Computed properties of Ni4Bi2Sb2As3P (P1)

Ni4Bi2Sb2As3P was derived from PtSbAs (P213; itself a constructed crystal) by replacing 50% of the Sb by Bi in an ordered pattern, then replacing Pt by Ni, then replacing 25% of the As by P in an ordered pattern.

We optimised the atoms and lattice with plane-wave r2SCAN in VASP. We then ran the hybrid HSE06 (VASP) on the result. For comparison we relaxed it with PBEsol (VASP).

Computing times, on virtual CPUs of a shared Intel Xeon server
Method | k-points | One run
r2SCAN (VASP) | 5×5×5 | not given
r2SCAN (GPAW) | 5×5×5 | 10 min on 8 CPUs
PBEsol (VASP) | 5×5×5 | not given
MS-PBEl (VASP) | 5×5×5 | not given
HSE06 (VASP) | 6×6×6 | not given
PBEsol+DMFT (w2dynamics) | 6×6×6 | not given
One run is the wall time to compute the 12-atom cell from scratch, at fixed geometry with those k-points, plus any analysis of its bands, orbitals and charges, which differs between methods. HSE06 (VASP) takes its exact exchange from every second k-point along each axis. DMFT's k-points and times are for primitive cells, which can have fewer atoms, and one run covers its bands and all the iterations of its loop.

The properties listed below are for a state with no moment on Ni. The formation energy's elemental references include orthorhombic P. HSE06 tends to make a metal's bands too wide and its moments too large, so a GGA is often nearer to measurement. The density of states is a broadened average over interpolated bands, and can be 20% or more from the value at the Fermi level itself. The k-mesh alone can make changes of about 3% in the density of states, so its trend here is hardly resolved.

Property | Method and value
Formation energy (eV/atom) | r2SCAN gives −0.145, PBEsol gives −0.196
Volume per atom (Å³) | r2SCAN gives 18.37, PBEsol gives 17.94
Density of states within 0.4 eV of E_F (states/eV per atom) | r2SCAN gives 0.38, HSE06 gives 0.26, PBEsol gives 0.44

It has no band gap in r2SCAN. It has none in HSE06 either. Dynamical mean-field theory (PBEsol+DMFT in w2dynamics; U = 8.5 eV and J = 0.93 eV on Ni d; a static U of 2 eV on As p and 2 eV on P p and 2 eV on Sb p) describes the paramagnet at 600 K. Such results depend on U and J, and some true Mott insulators stay metals. The paramagnet is a Fermi liquid. It has a mass enhancement of 1.1 and no large unscreened d moment.

At 0 K, the machine-learned potential PET-OMat-S finds no imaginary vibration at the zone centre.

The crystal is triclinic, P1 (No. 1), with a = 6.038 Å, b = 6.039 Å, c = 6.048 Å, α = 90.3°, β = 90.4°, γ = 91.1°. Its sites are P (0.370, 0.372, 0.628); As (0.134, 0.629, 0.132), (0.877, 0.129, 0.373), (0.621, 0.871, 0.872); Bi (0.627, 0.629, 0.374), (0.869, 0.365, 0.868); Sb (0.128, 0.877, 0.631), (0.371, 0.125, 0.128); Ni (0.987, 0.976, 0.018), (0.507, 0.034, 0.519), (0.471, 0.507, 0.970), (0.037, 0.485, 0.486).